Relaxed structures from a DFT study of an extra Cl atom in amorphous WN

They can include metastable forms, forms that only their symmetry keeps from distorting, and reference structures, such as a clean host or a free molecule. Many lattices were held, and may come from another functional. Learned potentials proposed many of the starting structures, and made any amorphous part.

A cell of the glass after its guest was taken out (56 N and 56 W atoms), relaxed in r2SCAN:
112
Lattice="10.777 0.154 -0.0332 0.161 11.4438 -0.1716 -0.0337 -0.1687 10.7485" pbc="T T T"
N 3.722 0.225 -0.006
W 5.645 0.56 0.087
W 6.165 4.563 0.266
N 3.06 3.001 0.365
N 0.726 1.146 0.507
N 7.967 1.106 0.487
W 2.278 11.149 0.507
N 5.735 2.529 0.554
W 0.578 5.978 0.591
W 4.666 7.109 0.734
N 9.769 7.674 0.709
W 7.892 10.572 0.943
N 9.372 3.042 1.113
W 8.014 6.734 1.381
N 2.173 9.239 1.391
N 9.969 10.335 1.441
W 9.717 0.935 1.518
N 1.014 4.222 1.572
N 7.395 8.627 1.621
N 5.849 10.853 1.62
W 4.299 3.49 1.83
W 7.345 2.422 1.888
N 6.113 5.942 1.854
W 1.762 2.339 1.974
N 3.604 5.516 2.023
W 0.303 8.443 2.004
N 9.31 5.478 2.274
W 5.511 8.976 2.331
W 2.781 7.492 2.382
N 2.414 0.376 2.475
N 0.876 6.596 2.63
W 10.352 3.787 2.855
N 0.094 1.603 3.126
N 5.422 2.327 3.142
W 7.503 5.134 3.245
W 2.027 4.822 3.291
W 2.311 10.141 3.312
W 6.538 0.408 3.458
W 9.324 10.455 3.458
N 8.249 3.284 3.555
W 4.863 6.049 3.556
N 4.377 10.068 3.696
N 0.494 9.527 3.767
W 10.245 6.094 4.064
N 5.943 7.818 4.125
W 8.066 8.069 4.194
N 7.485 10.045 4.162
W 9.13 1.519 4.278
W 4.003 3.493 4.556
N 5.819 4.591 4.641
W 3.951 8.3 4.612
W 1.42 2.006 4.743
N 8.262 6.026 4.761
W 6.673 2.67 4.866
N 1.201 5.667 4.999
N 2.108 11.345 4.955
W 4.054 0.021 5.316
W 10.437 8.632 5.262
N 5.81 0.963 5.372
N 3.289 1.914 5.478
N 10.426 1.831 5.842
W 7.61 11.346 5.776
N 4.57 6.562 5.895
W 0.133 4.067 5.955
N 2.464 7.919 5.964
W 2.685 5.825 6.228
W 6.281 7.791 6.24
W 10.207 11.151 6.164
W 2.299 9.86 6.347
W 8.992 6.272 6.602
W 5.268 4.623 6.667
N 6.736 3.152 6.796
N 9.192 4.218 6.784
N 6.743 9.703 6.84
W 8.698 2.287 6.938
N 6.854 6.019 6.998
N 10.329 7.673 7.117
W 2.536 2.863 7.207
W 8.623 9.061 7.251
W 5.006 10.596 7.312
N 1.55 4.508 7.427
N 1.034 10.965 7.436
W 3.915 7.737 7.678
N 7.391 0.968 7.775
N 3.487 9.715 7.957
N 4.35 3.172 8.058
N 4.045 5.674 8.113
W 0.476 9.06 8.087
W 0.702 6.047 8.402
N 1.712 1.68 8.5
W 6.225 2.454 8.522
N 1.923 7.673 8.508
N 5.032 0.734 8.757
W 5.931 6.239 8.773
N 9.715 1.956 8.861
N 8.471 8.364 9.127
W 0.3 0.293 9.302
W 8.381 0.241 9.417
W 3.426 1.798 9.459
N 7.41 3.579 9.651
W 3.785 4.368 9.716
N 10.388 4.867 9.696
N 4.875 7.798 9.658
W 9.187 6.575 9.751
N 6.89 10.401 9.8
N 1.069 9.873 9.935
W 9.233 3.363 10.044
N 2.122 5.644 10.091
N 7.188 6.183 10.284
W 6.741 8.41 10.273
W 9.903 9.294 10.258
W 1.955 7.784 10.514

A cell of the glass after its guest was taken out (56 N and 56 W atoms), relaxed in r2SCAN:
112
Lattice="10.777 0.154 -0.0332 0.161 11.4438 -0.1716 -0.0337 -0.1687 10.7485" pbc="T T T"
N 3.752 0.223 0.015
W 5.667 0.571 0.126
W 6.181 4.502 0.235
N 3.073 2.964 0.378
N 0.693 1.178 0.539
W 2.273 11.17 0.476
N 5.754 2.519 0.622
W 0.562 5.97 0.552
N 9.775 7.672 0.61
N 7.918 0.885 0.689
W 4.783 7.083 0.794
W 7.793 10.311 0.918
N 9.31 2.967 1.125
W 7.981 6.948 1.332
N 2.239 9.23 1.358
N 9.89 10.306 1.4
N 0.966 4.222 1.537
W 9.735 0.894 1.579
N 5.839 10.826 1.653
N 6.16 5.882 1.825
W 4.274 3.469 1.879
W 0.324 8.441 1.922
W 1.789 2.371 1.971
W 7.331 2.415 1.989
N 3.68 5.504 1.993
N 9.226 5.54 2.153
N 7.64 8.679 2.215
W 2.788 7.451 2.353
W 5.611 8.969 2.358
N 2.369 0.396 2.464
N 0.87 6.614 2.594
W 10.295 3.818 2.834
N 0.072 1.676 3.12
N 5.43 2.325 3.174
W 2.01 4.826 3.249
W 7.53 5.205 3.212
W 2.305 10.136 3.257
W 6.535 0.377 3.508
W 9.326 10.487 3.491
N 8.244 3.337 3.589
W 4.893 6.073 3.554
N 4.335 10.013 3.644
N 0.489 9.5 3.697
W 10.238 6.104 4.009
N 5.913 7.862 4.171
W 8.043 8.089 4.192
W 9.142 1.524 4.316
N 7.514 10.102 4.315
W 3.97 3.549 4.637
W 3.923 8.287 4.615
W 1.411 1.977 4.741
N 5.804 4.588 4.658
N 8.23 6.067 4.763
W 6.67 2.647 4.87
N 2.069 11.338 4.911
N 1.194 5.649 4.982
W 10.472 8.621 5.217
W 4.041 -0.003 5.255
N 5.799 0.927 5.409
N 3.288 1.899 5.456
N 10.453 1.868 5.883
W 0.122 4.054 5.918
W 7.653 11.39 5.89
N 4.606 6.577 5.963
N 2.489 7.902 5.982
W 10.249 11.176 6.123
W 2.735 5.78 6.159
W 6.313 7.753 6.338
W 2.269 9.864 6.299
W 9.026 6.239 6.58
W 5.307 4.628 6.702
N 6.742 3.141 6.818
N 9.191 4.227 6.793
W 8.72 2.302 6.961
N 6.732 9.721 7.008
N 6.911 5.972 7.064
N 10.36 7.656 7.084
W 2.57 2.916 7.15
W 8.696 9.092 7.212
W 4.911 10.601 7.325
N 1.52 4.529 7.38
N 1.045 10.953 7.433
W 3.914 7.73 7.734
N 7.453 0.985 7.871
N 3.391 9.714 7.961
N 4.339 3.148 8.087
W 0.497 9.038 8.08
N 4.129 5.655 8.163
N 1.707 1.718 8.457
W 6.189 2.429 8.539
W 0.734 6.03 8.477
N 1.923 7.637 8.517
N 5.021 0.718 8.747
N 9.76 1.948 8.859
W 6.028 6.224 8.884
W 6.272 8.836 8.984
N 8.3 8.446 9.082
W 0.367 0.326 9.304
W 8.401 0.314 9.548
W 3.384 1.76 9.457
W 9.151 6.722 9.548
N 7.424 3.464 9.66
W 3.819 4.333 9.74
N 4.715 7.767 9.702
N 10.314 4.888 9.768
N 6.933 10.525 9.783
N 1.048 9.89 9.935
W 9.238 3.312 10.059
N 2.154 5.597 10.103
W 9.872 9.303 10.202
N 7.39 5.966 10.329
W 2.018 7.751 10.518

A cell of the glass with one added Cl atom (1 Cl, 56 N and 56 W atoms), relaxed in r2SCAN:
113
Lattice="10.855 -0.295 0.011 -0.2928 10.752 -0.0325 0.0084 -0.0346 11.2535" pbc="T T T"
W 1.796 2.945 0.107
N 1.321 10.362 0.334
N 6.922 9.202 0.391
W 4.749 3.682 0.624
N 6.147 2.13 0.734
W 10.427 9.214 0.901
N 0.799 7.422 1.027
W 5.579 7.793 0.968
N 0.266 2.042 1.151
N 3.351 2.115 1.242
N 8.557 2.978 1.34
W 1.166 5.323 1.292
W 6.247 0.168 1.365
W 6.535 5.544 1.507
N 3.67 7.425 1.497
N 8.533 5.611 1.553
N 8.912 8.075 1.606
W 9.184 1.063 1.869
W 10.05 6.642 2.227
W 7.811 9.452 2.418
N 5.343 4.152 2.533
W 2.026 7.906 2.517
N 5.755 8.941 2.545
W 9.503 4.098 2.609
W 3.704 5.615 2.621
W 7.039 2.578 2.812
N 2.214 4.375 2.822
N 0.254 9.114 2.8
W 0.926 2.841 2.904
W 3.563 0.841 2.963
N 5.626 1.152 3.02
N 3.148 9.605 3.065
N 1.577 0.984 3.216
W 10.696 -0.212 3.751
Cl 6.988 6.725 3.751
N 8.066 4.059 3.946
W 5.19 10.097 3.888
W 1.065 5.741 3.976
N 10.729 3.645 4.193
N 8.765 9.204 4.26
W 8.056 0.521 4.449
N 3.744 2.335 4.428
N 4.506 5.687 4.477
N 1.659 7.736 4.532
W 10.402 7.766 4.537
W 5.06 3.796 4.601
W 2.802 9.374 4.992
W 8.692 5.738 5.171
W 2.137 1.07 5.257
W 3.212 6.625 5.489
W 10.308 2.2 5.643
W 7.63 2.857 5.57
N 2.046 5.013 5.588
N 6.289 10.276 5.592
N 0.274 0.682 5.722
N 10.653 6.083 5.662
W 2.89 3.299 6.09
N 6.187 4.355 6.121
W 9.602 9.662 6.107
N 8.684 1.188 6.35
N 9.176 4.106 6.353
N 3.482 0.001 6.491
N 6.064 1.93 6.543
N 7.646 6.613 6.528
W 4.815 9.449 6.536
W 0.436 4.611 6.712
N 2.577 7.973 7.04
N 0.317 9.242 7.03
N 3.956 5.737 7.17
W 5.898 6.021 7.288
W 7.191 0.445 7.514
W 4.491 1.525 7.636
N -0.024 2.688 7.622
N 8.316 9.612 7.595
W 0.67 7.375 7.798
N 5.511 8.133 7.84
N 2.051 3.898 7.888
W 6.581 3.412 7.998
W 8.698 5.407 8.034
N 9.561 7.313 7.951
W 2.043 9.822 7.98
W 7.639 7.781 8.27
N 10.707 5.071 8.504
W 1.757 1.966 8.589
W 3.904 4.221 8.601
W 3.702 7.083 8.676
N 0.705 0.215 8.902
W 10.044 9.115 8.92
N 8.348 3.611 8.978
N 3.362 0.538 9.069
N 5.064 2.74 9.193
W 4.689 9.528 9.267
N 6.662 10.424 9.297
W 10.241 3.099 9.409
W 1.594 5.191 9.556
N 2.825 8.781 9.618
N 8.217 6.25 9.743
N 9.338 1.411 9.894
W 6.202 5.973 9.888
W 5.98 1.256 10.072
N 4.963 7.584 10.277
W 1.385 7.66 10.292
N 10.271 7.927 10.507
N 3.228 4.175 10.565
W 8.45 -0.193 10.797
W 0.158 0.936 10.763
W 7.887 2.728 10.759
N 0.31 4.372 10.95
W 3.037 0.627 11.036
W 8.292 7.705 11.006
N 6.569 4.345 11.055
N 4.605 10.54 11.12
W 3.721 6.081 11.18

A cell of the glass after its guest was taken out (56 N and 56 W atoms), relaxed in r2SCAN:
112
Lattice="10.855 -0.295 0.011 -0.2928 10.752 -0.0325 0.0084 -0.0346 11.2535" pbc="T T T"
W 1.795 2.941 0.082
N 1.31 10.344 0.336
W 4.647 3.643 0.519
N 6.877 9.222 0.536
N 6.157 2.199 0.743
W 10.446 9.166 0.929
N 0.708 7.44 1.046
N 0.298 2.023 1.145
N 3.35 2.07 1.241
W 5.617 7.796 1.179
W 1.094 5.332 1.294
W 6.362 0.24 1.386
N 8.645 2.952 1.39
W 6.469 5.42 1.434
N 3.712 7.443 1.614
N 8.939 7.954 1.569
W 9.234 1.064 1.837
N 8.348 5.508 1.887
W 9.955 6.447 2.263
W 7.898 9.406 2.442
N 5.233 4.086 2.458
W 2.014 7.92 2.487
W 3.709 5.532 2.559
W 6.912 2.745 2.714
N 2.16 4.373 2.803
N 0.307 9.163 2.802
W 0.959 2.781 2.903
W 9.403 3.903 2.915
W 3.678 0.825 3.011
N 6.135 8.201 3.008
N 5.698 1.127 3.07
N 3.22 9.57 3.078
N 1.643 0.963 3.248
W 5.332 9.822 3.649
W 10.697 -0.218 3.711
W 1.104 5.742 4.013
N 7.773 4.297 4.051
N 8.839 9.078 4.224
W 7.981 0.652 4.302
N -0.005 3.934 4.254
N 4.692 5.832 4.389
N 3.757 2.352 4.452
N 1.73 7.721 4.474
W 10.453 7.754 4.506
W 5.058 3.875 4.616
W 2.881 9.32 5.018
W 8.776 5.784 5.168
W 2.189 1.028 5.27
N 6.331 10.306 5.349
W 3.297 6.557 5.43
W 10.303 2.178 5.596
W 7.578 2.954 5.566
N 2.091 4.977 5.612
N 0.3 0.691 5.683
N -0.113 6.407 5.722
W 9.589 9.698 6.043
W 2.947 3.275 6.142
N 8.642 1.181 6.201
N 6.094 4.358 6.211
N 9.181 4.156 6.332
N 7.583 6.644 6.398
N 3.553 0.024 6.477
W 4.958 9.618 6.511
N 6.111 1.962 6.577
W 0.467 4.556 6.719
N 2.544 7.962 6.976
N 0.277 9.239 6.972
N 3.93 5.762 7.167
W 5.871 6.068 7.27
W 7.2 0.463 7.524
N 8.321 9.656 7.539
N -0.04 2.666 7.601
W 4.566 1.461 7.685
W 0.632 7.378 7.717
N 5.433 8.21 7.802
N 2.051 3.871 7.925
N 9.528 7.312 7.914
W 2.02 9.829 7.91
W 6.579 3.433 8.029
W 8.656 5.451 8.02
W 7.605 7.826 8.189
N 10.67 5.062 8.483
W 1.75 1.93 8.596
W 3.914 4.26 8.61
W 3.66 7.116 8.666
N 0.687 0.199 8.882
W 10.026 9.104 8.87
N 8.336 3.666 9.005
N 3.34 0.494 9.071
N 5.036 2.751 9.241
W 4.594 9.586 9.289
N 6.656 10.425 9.302
W 10.24 3.074 9.422
W 1.557 5.23 9.538
N 2.745 8.796 9.587
N 8.165 6.347 9.723
N 9.321 1.432 9.939
W 6.143 6.098 9.871
W 6.045 1.282 10.074
W 1.33 7.66 10.288
N 4.871 7.653 10.317
N 3.153 4.249 10.544
N 10.239 7.939 10.476
W 8.44 -0.191 10.779
W 0.16 0.915 10.752
W 7.877 2.869 10.819
N 0.282 4.372 10.949
N 6.506 4.402 10.95
W 8.257 7.83 10.958
W 3.038 0.601 11.057
N 4.936 -0.111 11.168
W 3.699 6.139 11.224

A cell of the glass after its guest was taken out (56 N and 56 W atoms), relaxed in r2SCAN:
112
Lattice="10.855 -0.295 0.011 -0.2928 10.752 -0.0325 0.0084 -0.0346 11.2535" pbc="T T T"
W 1.85 2.922 0.091
W 8.276 7.702 0.091
N 1.215 10.323 0.345
N 6.899 9.16 0.383
W 4.697 3.631 0.596
N 6.129 2.087 0.835
W 5.441 8.018 0.952
W 10.272 9.214 1.044
N 0.302 2.021 1.143
N 0.656 7.349 1.077
N 3.395 2.038 1.219
W 1.077 5.338 1.304
W 6.413 5.659 1.318
W 6.462 0.12 1.406
N 8.653 3.028 1.351
N 3.526 7.463 1.419
N 8.367 5.875 1.491
W 9.252 1.085 1.867
N 8.613 8.384 2.097
N 5.328 4.239 2.422
W 9.886 6.886 2.404
W 1.932 7.925 2.495
W 9.49 4.273 2.611
W 3.663 5.639 2.55
W 7.057 2.624 2.729
N 2.152 4.447 2.848
N 6.094 7.724 2.793
W 0.899 2.884 2.857
N 0.21 9.107 2.911
W 3.843 0.831 2.969
N 3.144 9.601 2.96
N 1.817 1.083 3.217
N 5.982 0.888 3.252
W 5.212 9.529 3.435
W 0.079 0.217 3.794
N 7.971 4.209 3.918
W 7.57 8.194 3.927
W 1.013 5.848 4.016
W 7.93 0.46 4.173
N 10.685 3.704 4.15
N 4.663 5.877 4.349
N 3.968 2.44 4.417
N 9.018 9.529 4.406
W 5.212 3.925 4.477
N 1.705 7.792 4.543
W 10.521 8.014 4.822
W 2.909 9.389 4.946
N 6.474 9.639 5.051
W 2.348 1.224 5.237
W 8.728 5.822 5.153
W 3.303 6.627 5.399
W 7.624 2.859 5.518
N 7.263 7.017 5.523
W 10.275 2.258 5.57
N 2.023 5.103 5.617
N 0.537 0.842 5.792
N 10.655 6.145 5.79
W 3.088 3.468 6.01
N 6.26 4.358 6.13
N 8.585 1.126 6.208
W 9.538 10.226 6.2
N 9.154 4.1 6.335
W 5.056 9.594 6.423
N 3.521 -0.036 6.456
N 6.106 1.918 6.599
W 0.441 4.596 6.715
N 0.178 9.235 6.858
W 6.164 6.193 6.978
N 4.157 5.731 7.063
N 2.429 7.863 7.057
W 7.144 0.42 7.626
W 4.495 1.452 7.646
N -0.034 2.687 7.59
N 8.369 9.673 7.717
N 2.108 3.897 7.841
W 0.492 7.359 7.773
N 5.455 8.218 7.753
N 9.313 7.333 7.936
W 6.58 3.42 8.004
W 1.998 9.723 7.952
W 8.558 5.409 8.152
N 10.668 5.082 8.485
W 7.533 7.901 8.512
W 1.758 1.96 8.569
W 3.996 4.208 8.555
W 3.678 7.04 8.577
N 0.689 0.185 8.834
W 10.053 9.078 8.886
N 3.323 0.45 9.076
N 8.336 3.605 9.053
N 5.062 2.661 9.223
W 4.588 9.509 9.249
W 10.264 3.068 9.395
N 6.62 10.277 9.366
W 1.601 5.165 9.509
N 2.721 8.713 9.59
W 6.113 5.941 9.833
N 8.106 6.32 9.85
N 9.352 1.434 9.933
W 5.991 1.172 10.112
N 4.855 7.539 10.201
W 1.271 7.634 10.311
N 3.237 4.156 10.496
N 10.217 8.013 10.56
W 0.191 0.937 10.733
W 8.447 -0.177 10.84
W 7.869 2.725 10.819
N 0.331 4.354 10.934
N 6.494 4.283 11.007
W 3.008 0.53 11.065
W 3.675 6.077 11.153
N 4.615 10.538 11.195

A cell of the glass after its guest was taken out (56 N and 56 W atoms), relaxed in r2SCAN:
112
Lattice="10.855 -0.295 0.011 -0.2928 10.752 -0.0325 0.0084 -0.0346 11.2535" pbc="T T T"
W 1.896 2.958 0.082
W 8.339 7.711 0.145
N 6.917 9.142 0.347
N 1.186 10.372 0.347
W 4.671 3.569 0.687
N 6.113 2.072 0.848
W 5.463 7.98 0.934
N 0.283 2.039 1.123
N 0.725 7.343 1.06
W 10.246 9.278 1.063
N 3.386 1.991 1.237
N 8.602 3.044 1.33
W 1.08 5.339 1.273
W 6.433 5.658 1.349
W 6.454 0.097 1.396
N 8.41 5.889 1.4
N 3.55 7.447 1.43
W 9.217 1.111 1.868
N 8.616 8.416 2.117
W 9.939 6.895 2.37
N 5.339 4.265 2.466
W 3.653 5.617 2.542
W 1.955 7.933 2.496
W 9.472 4.296 2.559
W 7.046 2.628 2.733
W 0.859 2.881 2.823
N 2.144 4.427 2.843
N 6.11 7.662 2.837
N 0.21 9.103 2.911
W 3.824 0.827 2.988
N 3.158 9.586 2.998
N 1.808 1.06 3.24
N 5.974 0.849 3.257
W 5.234 9.449 3.414
W 0.029 0.293 3.728
W 7.72 8.136 3.818
N 7.954 4.264 3.89
W 0.978 5.827 3.958
N 10.646 3.715 4.121
W 7.862 0.454 4.174
N 3.915 2.371 4.397
N 4.609 5.835 4.379
N 9.027 9.579 4.35
W 5.114 3.879 4.517
N 1.715 7.758 4.527
W 10.542 8.096 4.822
W 8.783 5.93 5
W 2.98 9.327 5.007
N 6.545 9.445 5.005
W 2.34 1.126 5.311
W 3.239 6.568 5.421
W 7.607 2.898 5.487
N 1.977 5.048 5.541
W 10.232 2.301 5.569
N 0.436 0.895 5.711
N 10.624 6.186 5.72
N 8.59 1.095 6.115
W 2.92 3.367 6.072
N 6.2 4.343 6.107
W 9.588 10.087 6.205
N 3.649 -0.037 6.448
N 9.082 4.164 6.364
W 5.166 9.555 6.387
N 7.655 6.643 6.49
N 6.102 1.899 6.553
W 0.394 4.616 6.683
N 0.252 9.252 6.84
N 2.509 7.94 7.018
N 3.945 5.726 7.112
W 5.903 6.021 7.241
W 7.175 0.464 7.585
W 4.491 1.524 7.614
N -0.053 2.697 7.58
N 5.446 8.177 7.742
N 8.351 9.675 7.659
W 0.605 7.402 7.794
N 2.042 3.918 7.857
W 2.029 9.822 7.899
W 6.58 3.43 7.972
W 8.646 5.469 8.109
N 9.507 7.329 8.057
W 7.573 7.799 8.269
N 10.693 5.099 8.486
W 1.756 1.966 8.56
W 3.93 4.209 8.558
W 3.64 7.097 8.6
N 0.688 0.179 8.864
W 10.009 9.097 8.943
N 3.347 0.505 9.052
N 8.32 3.674 9.054
N 5.096 2.707 9.176
W 4.608 9.548 9.223
N 6.622 10.349 9.335
W 10.241 3.093 9.371
W 1.593 5.191 9.542
N 2.743 8.793 9.591
W 6.121 5.964 9.84
N 8.072 6.398 9.827
N 9.305 1.461 9.896
W 5.966 1.202 10.108
N 4.872 7.566 10.211
W 1.309 7.69 10.318
N 3.302 4.155 10.496
N 10.239 8.04 10.583
W 0.159 0.995 10.711
W 8.424 -0.177 10.807
W 7.843 2.735 10.804
N 0.317 4.337 10.921
N 6.442 4.297 11.024
W 2.997 0.536 11.054
W 3.69 6.075 11.148
N 4.614 10.549 11.169
